Relaxed surfaces of La3RhO7 (Cmcm)

Miller indices refer to the conventional cell with roughly a = 11.2 Å, b = 7.4 Å, c = 7.6 Å. A slab's termination, or an adsorbate's site, needn't be the most stable one. Unless it was free, the lattice is the bulk crystal's, which may come from another functional.

A (101) slab with OH added as an adsorbate (1 H, 18 La, 43 O and 6 Rh atoms, net moment 10.9 μB), relaxed in r2SCAN with the first 21 atoms held:
68
Lattice="7.3846 0 0 0 13.5838 0 0 0 25.09" pbc="T T F"
O 3.13 1.047 6.744
O 5.052 3.072 7.242
O 5.997 9.95 7.269
O 3.386 6.759 7.499
O 0.195 13.508 7.476
O 1.433 9.978 7.627
O 2.376 3.496 7.794
La 2.249 12.729 8.002
Rh 3.617 2.135 8.113
La 7.117 2.117 8.11
La 1.385 5.877 8.149
La 3.939 8.948 8.092
Rh 0.015 9.022 8.273
La 4.878 5.201 8.437
O 6.133 7.532 8.453
La 6.066 12.081 8.457
O 5.037 0.774 8.656
O 7.099 4.463 8.822
O 3.864 11.278 8.836
O 2.414 1.094 9.324
O 1.179 7.836 9.435
O 4.299 3.197 9.774
O 6.658 9.978 9.774
O 1.2 12.077 10.111
O 2.425 5.282 10.157
O 7.065 2.003 10.424
O 4.046 8.758 10.393
O 5.122 5.588 10.779
O 5.92 12.341 10.827
La 4.934 1.12 11.126
La 6.149 7.867 11.104
La 7.31 4.226 11.338
Rh 3.699 4.257 11.299
Rh 0.016 11.032 11.283
La 3.769 11.032 11.315
La 1.234 0.583 11.491
La 2.449 7.404 11.491
O 2.301 2.927 11.772
O 1.465 9.765 11.768
O 3.373 13.275 12.12
O 0.308 6.476 12.162
O 4.992 3.257 12.411
O 6.12 9.987 12.411
O 3.108 5.319 12.797
O 0.677 12.118 12.83
O 6.129 0.7 13.247
O 4.933 7.44 13.25
O 0.253 4.021 13.763
O 3.502 10.825 13.751
O 1.37 0.946 13.913
O 2.321 7.727 13.919
La 2.472 3.287 14.127
La 1.287 10.114 14.158
Rh 7.379 13.158 14.388
La 0.256 6.405 14.474
Rh 3.759 6.417 14.486
La 3.46 13.189 14.458
La 5.997 2.592 14.615
La 5.142 9.416 14.584
O 5.037 5.098 14.81
O 6.084 11.935 14.835
O 3.914 1.809 15.103
O 7.187 8.595 15.084
O 2.336 5.445 15.322
O 1.454 12.242 15.358
O 4.216 7.509 15.848
O 6.949 0.74 15.986
H 0.164 0.397 16.659

A (101) slab (18 La, 42 O and 6 Rh atoms, net moment 12 μB), relaxed in r2SCAN with the first 21 atoms held:
66
Lattice="7.3846 0 0 0 13.5838 0 0 0 25.09" pbc="T T F"
O 3.13 1.047 6.744
O 5.052 3.072 7.242
O 5.997 9.95 7.269
O 3.386 6.759 7.499
O 0.195 13.508 7.476
O 1.433 9.978 7.627
O 2.376 3.496 7.794
La 2.249 12.729 8.002
Rh 3.617 2.135 8.113
La 7.117 2.117 8.11
La 1.385 5.877 8.149
La 3.939 8.948 8.092
Rh 0.015 9.022 8.273
La 4.878 5.201 8.437
O 6.133 7.532 8.453
La 6.066 12.081 8.457
O 5.037 0.774 8.656
O 7.099 4.463 8.822
O 3.864 11.278 8.836
O 2.414 1.094 9.324
O 1.179 7.836 9.435
O 4.306 3.191 9.76
O 6.683 9.971 9.776
O 1.204 12.109 10.133
O 2.375 5.262 10.182
O 7.053 2.013 10.418
O 4.049 8.786 10.4
O 5.128 5.625 10.749
O 5.884 12.316 10.83
La 4.907 1.122 11.097
La 6.142 7.844 11.102
La 0 4.255 11.292
Rh 3.688 4.255 11.292
La 3.684 11.047 11.291
Rh 7.381 11.047 11.293
La 1.235 0.665 11.482
La 2.471 7.388 11.489
O 2.248 2.885 11.835
O 1.496 9.778 11.755
O 0.325 6.497 12.166
O 3.328 13.308 12.185
O 5.001 3.247 12.403
O 6.179 9.983 12.453
O 3.071 5.319 12.825
O 0.694 12.123 12.81
O 6.193 0.671 13.154
O 4.965 7.415 13.261
O 3.513 10.816 13.749
O 0.279 4.047 13.763
O 2.341 7.736 13.928
O 1.242 0.978 14.131
La 2.5 3.309 14.148
La 1.311 10.013 14.128
Rh 7.361 13.071 14.314
La 5.992 2.632 14.437
La 0.261 6.393 14.474
Rh 3.76 6.375 14.473
La 3.44 13.146 14.492
La 5.128 9.365 14.583
O 5 5.013 14.792
O 5.945 12.112 14.96
O 3.991 1.751 15.087
O 7.183 8.586 15.109
O 2.325 5.439 15.343
O 1.381 12.146 15.316
O 4.248 7.464 15.841

A (101) slab with O added as an adsorbate (18 La, 43 O and 6 Rh atoms, net moment 12 μB), relaxed in r2SCAN with the first 21 atoms held:
67
Lattice="7.3846 0 0 0 13.5838 0 0 0 25.09" pbc="T T F"
O 3.13 1.047 6.744
O 5.052 3.072 7.242
O 5.997 9.95 7.269
O 3.386 6.759 7.499
O 0.195 13.508 7.476
O 1.433 9.978 7.627
O 2.376 3.496 7.794
La 2.249 12.729 8.002
Rh 3.617 2.135 8.113
La 7.117 2.117 8.11
La 1.385 5.877 8.149
La 3.939 8.948 8.092
Rh 0.015 9.022 8.273
La 4.878 5.201 8.437
O 6.133 7.532 8.453
La 6.066 12.081 8.457
O 5.037 0.774 8.656
O 7.099 4.463 8.822
O 3.864 11.278 8.836
O 2.414 1.094 9.324
O 1.179 7.836 9.435
O 4.31 3.191 9.759
O 6.654 9.961 9.782
O 1.172 12.083 10.083
O 2.427 5.282 10.15
O 7.028 1.999 10.429
O 4.06 8.78 10.421
O 5.15 5.614 10.76
O 5.898 12.32 10.839
La 4.883 1.132 11.073
La 6.151 7.846 11.094
La 7.276 4.231 11.32
Rh 3.682 4.256 11.288
Rh 0.024 11.04 11.285
La 3.755 11.049 11.316
La 1.237 0.628 11.452
La 2.463 7.383 11.474
O 1.52 9.783 11.733
O 2.211 2.926 11.796
O 3.357 13.291 12.142
O 0.323 6.495 12.169
O 4.978 3.224 12.408
O 6.209 10.001 12.51
O 3.051 5.332 12.811
O 0.712 12.167 12.784
O 6.12 0.618 13.227
O 5.019 7.344 13.308
O 0.161 4.042 13.787
O 3.506 10.862 13.832
O 2.373 7.782 13.921
O 1.293 0.984 13.958
La 2.401 3.326 14.105
La 1.254 10.031 14.069
Rh 7.293 13.17 14.336
Rh 3.715 6.339 14.48
La 0.186 6.409 14.459
La 3.283 13.205 14.47
La 5.896 2.607 14.556
La 5.04 9.271 14.592
O 4.892 4.932 14.827
O 3.859 1.797 15.035
O 7.146 8.622 15.096
O 2.234 5.463 15.318
O 1.139 12.173 15.346
O 5.646 12.521 15.41
O 6.265 0.108 15.924
O 4.235 7.388 15.871

A (101) slab with O added as an adsorbate (18 La, 43 O and 6 Rh atoms, net moment 14 μB), relaxed in r2SCAN with the first 21 atoms held:
67
Lattice="7.3846 0 0 0 13.5838 0 0 0 25.09" pbc="T T F"
O 3.13 1.047 6.744
O 5.052 3.072 7.242
O 5.997 9.95 7.269
O 3.386 6.759 7.499
O 0.195 13.508 7.476
O 1.433 9.978 7.627
O 2.376 3.496 7.794
La 2.249 12.729 8.002
Rh 3.617 2.135 8.113
La 7.117 2.117 8.11
La 1.385 5.877 8.149
La 3.939 8.948 8.092
Rh 0.015 9.022 8.273
La 4.878 5.201 8.437
O 6.133 7.532 8.453
La 6.066 12.081 8.457
O 5.037 0.774 8.656
O 7.099 4.463 8.822
O 3.864 11.278 8.836
O 2.414 1.094 9.324
O 1.179 7.836 9.435
O 4.296 3.196 9.768
O 6.67 9.973 9.772
O 1.192 12.079 10.115
O 2.409 5.276 10.164
O 7.064 1.998 10.424
O 4.045 8.767 10.391
O 5.126 5.6 10.771
O 5.925 12.334 10.826
La 4.93 1.134 11.108
La 6.141 7.853 11.102
La 7.328 4.229 11.331
Rh 3.698 4.256 11.298
Rh 0.02 11.037 11.286
La 3.759 11.035 11.313
La 1.24 0.592 11.514
La 2.455 7.396 11.492
O 2.294 2.917 11.792
O 1.474 9.775 11.752
O 3.394 13.273 12.12
O 0.307 6.484 12.162
O 5.009 3.255 12.394
O 6.152 9.986 12.413
O 3.107 5.319 12.804
O 0.64 12.123 12.828
O 6.193 0.695 13.241
O 4.911 7.467 13.239
O 0.257 4.037 13.76
O 3.475 10.831 13.753
O 1.426 0.94 13.911
O 2.301 7.735 13.914
La 2.462 3.286 14.136
La 1.257 10.102 14.124
La 0.253 6.408 14.478
Rh 3.751 6.425 14.478
La 3.458 13.195 14.456
Rh 7.344 13.214 14.475
La 5.984 2.636 14.603
La 5.129 9.434 14.594
O 5.041 5.115 14.803
O 6.03 11.939 14.82
O 3.935 1.801 15.078
O 7.172 8.603 15.079
O 2.335 5.453 15.324
O 1.378 12.239 15.327
O 6.926 0.752 15.837
O 4.207 7.522 15.839

A (101) slab (18 La, 42 O and 6 Rh atoms, net moment 14 μB), relaxed in r2SCAN with the first 21 atoms held:
66
Lattice="7.3846 0 0 0 13.5838 0 0 0 25.09" pbc="T T F"
O 3.13 1.047 6.744
O 5.052 3.072 7.242
O 5.997 9.95 7.269
O 3.386 6.759 7.499
O 0.195 13.508 7.476
O 1.433 9.978 7.627
O 2.376 3.496 7.794
La 2.249 12.729 8.002
Rh 3.617 2.135 8.113
La 7.117 2.117 8.11
La 1.385 5.877 8.149
La 3.939 8.948 8.092
Rh 0.015 9.022 8.273
La 4.878 5.201 8.437
O 6.133 7.532 8.453
La 6.066 12.081 8.457
O 5.037 0.774 8.656
O 7.099 4.463 8.822
O 3.864 11.278 8.836
O 2.414 1.094 9.324
O 1.179 7.836 9.435
O 4.301 3.189 9.761
O 6.681 9.966 9.785
O 1.236 12.105 10.101
O 2.375 5.253 10.184
O 4.04 8.792 10.396
O 7.038 1.992 10.454
O 5.118 5.62 10.752
O 5.902 12.368 10.821
La 4.879 1.125 11.067
La 6.134 7.856 11.111
Rh 3.679 4.253 11.3
La 7.358 4.258 11.302
Rh 0.011 11.045 11.275
La 3.651 11.042 11.267
La 1.244 0.625 11.468
La 2.461 7.39 11.491
O 2.239 2.88 11.844
O 1.493 9.741 11.752
O 0.317 6.503 12.155
O 3.321 13.319 12.182
O 5.014 3.231 12.391
O 6.176 9.96 12.455
O 0.636 12.104 12.722
O 3.061 5.31 12.832
O 4.956 7.412 13.271
O 5.852 0.515 13.438
O 0.217 4.115 13.763
O 3.459 10.843 13.761
O 2.32 7.758 13.918
O 0.919 1.189 14.082
La 1.251 10.07 14.086
La 2.412 3.312 14.163
La 5.941 2.707 14.465
La 0.238 6.44 14.469
Rh 3.734 6.393 14.48
La 3.709 13.153 14.452
Rh 7.245 13.18 14.463
La 5.111 9.395 14.572
O 4.968 5.03 14.818
O 5.942 11.947 15.034
O 3.915 1.792 15.111
O 7.182 8.636 15.114
O 2.29 5.466 15.342
O 1.321 12.353 15.28
O 4.22 7.484 15.842

A (101) slab with O2H added as an adsorbate (1 H, 18 La, 44 O and 6 Rh atoms, net moment 13 μB), relaxed in r2SCAN with the first 21 atoms held:
69
Lattice="7.3846 0 0 0 13.5838 0 0 0 25.09" pbc="T T F"
O 3.13 1.047 6.744
O 5.052 3.072 7.242
O 5.997 9.95 7.269
O 3.386 6.759 7.499
O 0.195 13.508 7.476
O 1.433 9.978 7.627
O 2.376 3.496 7.794
La 2.249 12.729 8.002
Rh 3.617 2.135 8.113
La 7.117 2.117 8.11
La 1.385 5.877 8.149
La 3.939 8.948 8.092
Rh 0.015 9.022 8.273
La 4.878 5.201 8.437
O 6.133 7.532 8.453
La 6.066 12.081 8.457
O 5.037 0.774 8.656
O 7.099 4.463 8.822
O 3.864 11.278 8.836
O 2.414 1.094 9.324
O 1.179 7.836 9.435
O 4.307 3.191 9.764
O 6.673 9.97 9.776
O 1.179 12.092 10.106
O 2.409 5.274 10.162
O 7.064 1.996 10.425
O 4.05 8.775 10.398
O 5.132 5.611 10.762
O 5.908 12.313 10.828
La 4.93 1.13 11.122
La 6.143 7.844 11.099
La 7.326 4.237 11.325
Rh 3.701 4.256 11.293
Rh 0.023 11.037 11.282
La 3.742 11.043 11.314
La 1.258 0.633 11.496
La 2.465 7.389 11.488
O 1.491 9.787 11.743
O 2.282 2.905 11.803
O 0.319 6.49 12.158
O 3.368 13.29 12.153
O 5.019 3.263 12.389
O 6.194 9.979 12.432
O 3.092 5.323 12.808
O 0.68 12.126 12.791
O 6.135 0.672 13.243
O 4.953 7.432 13.253
O 3.51 10.818 13.74
O 0.247 4.046 13.757
O 2.326 7.744 13.913
O 1.315 0.964 13.99
La 2.466 3.307 14.135
La 1.285 10.082 14.133
Rh 7.375 13.123 14.359
La 0.254 6.411 14.47
Rh 3.752 6.401 14.476
La 3.478 13.182 14.494
La 5.988 2.624 14.565
La 5.128 9.384 14.589
O 5.011 5.067 14.806
O 6.065 11.905 14.805
O 3.928 1.803 15.045
O 7.187 8.604 15.103
O 2.318 5.459 15.328
O 1.433 12.188 15.321
O 4.223 7.492 15.845
O 6.944 0.698 15.992
O 5.894 0.169 16.817
H 6.391 13.093 17.323

A (101) slab with O2H added as an adsorbate (1 H, 18 La, 44 O and 6 Rh atoms, net moment 13 μB), relaxed in r2SCAN with the first 21 atoms held:
69
Lattice="7.3846 0 0 0 13.5838 0 0 0 25.09" pbc="T T F"
O 3.13 1.047 6.744
O 5.052 3.072 7.242
O 5.997 9.95 7.269
O 3.386 6.759 7.499
O 0.195 13.508 7.476
O 1.433 9.978 7.627
O 2.376 3.496 7.794
La 2.249 12.729 8.002
Rh 3.617 2.135 8.113
La 7.117 2.117 8.11
La 1.385 5.877 8.149
La 3.939 8.948 8.092
Rh 0.015 9.022 8.273
La 4.878 5.201 8.437
O 6.133 7.532 8.453
La 6.066 12.081 8.457
O 5.037 0.774 8.656
O 7.099 4.463 8.822
O 3.864 11.278 8.836
O 2.414 1.094 9.324
O 1.179 7.836 9.435
O 4.296 3.197 9.77
O 6.668 9.973 9.772
O 1.184 12.08 10.111
O 2.405 5.268 10.176
O 7.057 1.993 10.438
O 4.035 8.765 10.391
O 5.122 5.603 10.772
O 5.9 12.338 10.818
La 4.914 1.13 11.109
La 6.141 7.858 11.107
La 7.328 4.243 11.336
Rh 3.705 4.255 11.311
La 3.739 11.021 11.3
Rh 7.379 11.043 11.291
La 1.271 0.61 11.473
La 2.454 7.396 11.504
O 2.319 2.903 11.809
O 1.456 9.796 11.799
O 3.363 13.272 12.132
O 0.322 6.499 12.152
O 5.041 3.254 12.388
O 6.106 9.996 12.385
O 3.113 5.304 12.813
O 0.614 12.164 12.807
O 4.965 7.434 13.26
O 5.872 0.572 13.369
O 3.514 10.821 13.745
O 1.067 1.127 13.839
O 0.233 4.093 13.753
O 2.342 7.737 13.919
La 2.415 3.276 14.178
La 1.292 10.198 14.18
La 3.762 13.153 14.426
Rh 7.333 13.175 14.373
La 0.275 6.441 14.476
Rh 3.766 6.411 14.491
La 5.999 2.63 14.57
La 5.159 9.416 14.6
O 5.021 5.075 14.819
O 6.117 11.815 14.88
O 3.901 1.797 15.098
O 7.229 8.646 15.067
O 2.33 5.459 15.33
O 1.515 12.425 15.284
O 4.245 7.499 15.851
O 6.813 0.653 15.984
H 1.241 0.618 16.465
O 0.567 1.321 16.564

A (101) slab with O2H added as an adsorbate (1 H, 18 La, 44 O and 6 Rh atoms, net moment 10.9 μB), relaxed in r2SCAN with the first 21 atoms held:
69
Lattice="7.3846 0 0 0 13.5838 0 0 0 25.09" pbc="T T F"
O 3.13 1.047 6.744
O 5.052 3.072 7.242
O 5.997 9.95 7.269
O 3.386 6.759 7.499
O 0.195 13.508 7.476
O 1.433 9.978 7.627
O 2.376 3.496 7.794
La 2.249 12.729 8.002
Rh 3.617 2.135 8.113
La 7.117 2.117 8.11
La 1.385 5.877 8.149
La 3.939 8.948 8.092
Rh 0.015 9.022 8.273
La 4.878 5.201 8.437
O 6.133 7.532 8.453
La 6.066 12.081 8.457
O 5.037 0.774 8.656
O 7.099 4.463 8.822
O 3.864 11.278 8.836
O 2.414 1.094 9.324
O 1.179 7.836 9.435
O 4.293 3.2 9.773
O 6.658 9.982 9.771
O 1.213 12.072 10.12
O 2.408 5.269 10.175
O 7.058 1.993 10.438
O 4.032 8.762 10.388
O 5.121 5.595 10.774
O 5.908 12.356 10.815
La 4.912 1.122 11.108
La 6.147 7.872 11.105
La 7.328 4.241 11.334
Rh 3.706 4.255 11.311
La 3.737 11.021 11.298
Rh 7.378 11.041 11.287
La 1.259 0.592 11.479
La 2.453 7.401 11.503
O 2.329 2.903 11.795
O 1.442 9.784 11.806
O 3.364 13.276 12.144
O 0.323 6.494 12.151
O 5.042 3.25 12.387
O 6.066 9.998 12.367
O 3.131 5.296 12.803
O 0.617 12.17 12.819
O 4.958 7.425 13.252
O 5.869 0.563 13.371
O 0.242 4.092 13.749
O 1.045 1.153 13.844
O 3.503 10.824 13.751
O 2.349 7.725 13.922
La 2.419 3.257 14.171
La 1.278 10.219 14.189
La 3.78 13.142 14.433
Rh 7.328 13.181 14.383
La 0.283 6.438 14.476
Rh 3.775 6.412 14.494
La 6.004 2.632 14.56
La 5.158 9.419 14.584
O 5.036 5.079 14.816
O 6.144 11.784 14.873
O 3.912 1.796 15.089
O 7.228 8.64 15.051
O 2.345 5.446 15.323
O 1.522 12.451 15.309
O 4.251 7.495 15.852
O 6.82 0.643 15.988
H 1.224 0.355 16.438
O 0.619 1.112 16.647

A (101) slab with O2H added as an adsorbate (1 H, 18 La, 44 O and 6 Rh atoms, net moment 11 μB), relaxed in r2SCAN with the first 21 atoms held:
69
Lattice="7.3846 0 0 0 13.5838 0 0 0 25.09" pbc="T T F"
O 3.13 1.047 6.744
O 5.052 3.072 7.242
O 5.997 9.95 7.269
O 3.386 6.759 7.499
O 0.195 13.508 7.476
O 1.433 9.978 7.627
O 2.376 3.496 7.794
La 2.249 12.729 8.002
Rh 3.617 2.135 8.113
La 7.117 2.117 8.11
La 1.385 5.877 8.149
La 3.939 8.948 8.092
Rh 0.015 9.022 8.273
La 4.878 5.201 8.437
O 6.133 7.532 8.453
La 6.066 12.081 8.457
O 5.037 0.774 8.656
O 7.099 4.463 8.822
O 3.864 11.278 8.836
O 2.414 1.094 9.324
O 1.179 7.836 9.435
O 4.305 3.193 9.773
O 6.666 9.977 9.766
O 1.211 12.105 10.146
O 2.418 5.273 10.161
O 7.083 1.988 10.434
O 4.042 8.772 10.388
O 5.133 5.602 10.768
O 5.907 12.336 10.822
La 4.948 1.132 11.122
La 6.145 7.864 11.101
La 7.349 4.235 11.331
Rh 3.718 4.262 11.296
Rh 0.002 11.039 11.284
La 3.726 11.04 11.296
La 1.263 0.613 11.549
La 2.453 7.404 11.484
O 1.465 9.774 11.746
O 2.321 2.919 11.801
O 0.312 6.489 12.161
O 3.398 13.292 12.161
O 5.033 3.268 12.401
O 6.136 9.982 12.392
O 3.137 5.34 12.787
O 0.606 12.124 12.82
O 4.931 7.482 13.244
O 6.215 0.687 13.257
O 0.301 4.039 13.734
O 3.469 10.825 13.721
O 2.319 7.749 13.903
O 1.439 0.967 14.033
La 2.537 3.355 14.142
La 1.285 10.087 14.124
Rh 7.338 13.113 14.417
La 0.252 6.413 14.478
Rh 3.778 6.462 14.476
La 3.587 13.163 14.483
La 6.029 2.666 14.623
La 5.164 9.5 14.6
O 5.052 5.121 14.798
O 5.912 11.908 14.867
O 3.98 1.804 15.064
O 7.193 8.598 15.068
H 1.158 1.346 15.292
O 2.354 5.492 15.315
O 1.377 12.209 15.313
O 4.231 7.552 15.836
O 6.889 0.669 15.966
O 0.564 1.609 16.192

A (101) slab with O2H added as an adsorbate (1 H, 18 La, 44 O and 6 Rh atoms, net moment 13 μB), relaxed in r2SCAN with the first 21 atoms held:
69
Lattice="7.3846 0 0 0 13.5838 0 0 0 25.09" pbc="T T F"
O 3.13 1.047 6.744
O 5.052 3.072 7.242
O 5.997 9.95 7.269
O 3.386 6.759 7.499
O 0.195 13.508 7.476
O 1.433 9.978 7.627
O 2.376 3.496 7.794
La 2.249 12.729 8.002
Rh 3.617 2.135 8.113
La 7.117 2.117 8.11
La 1.385 5.877 8.149
La 3.939 8.948 8.092
Rh 0.015 9.022 8.273
La 4.878 5.201 8.437
O 6.133 7.532 8.453
La 6.066 12.081 8.457
O 5.037 0.774 8.656
O 7.099 4.463 8.822
O 3.864 11.278 8.836
O 2.414 1.094 9.324
O 1.179 7.836 9.435
O 4.292 3.199 9.771
O 6.666 9.974 9.771
O 1.193 12.078 10.114
O 2.406 5.268 10.177
O 7.057 1.993 10.438
O 4.033 8.765 10.39
O 5.122 5.6 10.773
O 5.9 12.343 10.815
La 4.913 1.125 11.108
La 6.143 7.863 11.106
La 7.329 4.243 11.337
Rh 3.707 4.255 11.311
La 3.733 11.021 11.298
Rh 7.377 11.045 11.29
La 1.269 0.606 11.476
La 2.453 7.4 11.504
O 2.327 2.902 11.806
O 1.453 9.794 11.804
O 3.362 13.272 12.141
O 0.324 6.498 12.152
O 5.048 3.253 12.384
O 6.096 9.995 12.378
O 3.124 5.299 12.81
O 0.609 12.172 12.807
O 4.962 7.431 13.256
O 5.857 0.562 13.37
O 3.508 10.818 13.749
O 1.025 1.161 13.831
O 0.237 4.1 13.754
O 2.345 7.73 13.921
La 2.414 3.264 14.18
La 1.284 10.215 14.181
La 3.793 13.14 14.433
Rh 7.325 13.183 14.375
La 0.282 6.442 14.477
Rh 3.772 6.411 14.492
La 6.003 2.631 14.557
La 5.163 9.419 14.594
O 5.029 5.076 14.815
O 6.122 11.801 14.878
O 3.909 1.794 15.089
O 7.234 8.649 15.061
O 2.339 5.453 15.328
O 1.52 12.457 15.287
O 4.253 7.497 15.851
O 6.826 0.648 15.983
H 1.247 0.46 16.421
O 0.618 1.2 16.594

A (101) slab with O2H added as an adsorbate (1 H, 18 La, 44 O and 6 Rh atoms, net moment 13 μB), relaxed in r2SCAN with the first 21 atoms held:
69
Lattice="7.3846 0 0 0 13.5838 0 0 0 25.09" pbc="T T F"
O 3.13 1.047 6.744
O 5.052 3.072 7.242
O 5.997 9.95 7.269
O 3.386 6.759 7.499
O 0.195 13.508 7.476
O 1.433 9.978 7.627
O 2.376 3.496 7.794
La 2.249 12.729 8.002
Rh 3.617 2.135 8.113
La 7.117 2.117 8.11
La 1.385 5.877 8.149
La 3.939 8.948 8.092
Rh 0.015 9.022 8.273
La 4.878 5.201 8.437
O 6.133 7.532 8.453
La 6.066 12.081 8.457
O 5.037 0.774 8.656
O 7.099 4.463 8.822
O 3.864 11.278 8.836
O 2.414 1.094 9.324
O 1.179 7.836 9.435
O 4.306 3.193 9.774
O 6.665 9.978 9.765
O 1.204 12.102 10.139
O 2.423 5.275 10.159
O 7.079 1.988 10.434
O 4.041 8.768 10.387
O 5.132 5.595 10.771
O 5.905 12.337 10.823
La 4.946 1.129 11.117
La 6.145 7.868 11.106
La 7.334 4.234 11.332
Rh 3.715 4.26 11.297
Rh 0 11.038 11.287
La 3.735 11.034 11.3
La 1.261 0.607 11.543
La 2.451 7.404 11.488
O 2.321 2.917 11.787
O 1.454 9.766 11.752
O 0.308 6.483 12.16
O 3.398 13.287 12.152
O 5.025 3.26 12.404
O 6.118 9.984 12.39
O 3.137 5.331 12.788
O 0.619 12.122 12.824
O 4.916 7.482 13.236
O 6.19 0.674 13.269
O 0.291 4.029 13.734
O 3.46 10.824 13.725
O 2.308 7.739 13.905
O 1.424 0.962 14.01
La 2.515 3.329 14.132
La 1.28 10.082 14.13
Rh 7.342 13.115 14.405
La 0.255 6.407 14.481
Rh 3.775 6.454 14.475
La 3.576 13.165 14.471
La 6.019 2.658 14.628
La 5.162 9.503 14.6
O 5.062 5.128 14.8
O 5.93 11.894 14.856
O 3.965 1.803 15.074
O 7.186 8.59 15.066
O 2.355 5.474 15.312
O 1.368 12.218 15.323
H 1.149 1.348 15.501
O 4.219 7.553 15.831
O 6.844 0.661 15.964
O 0.53 1.585 16.283
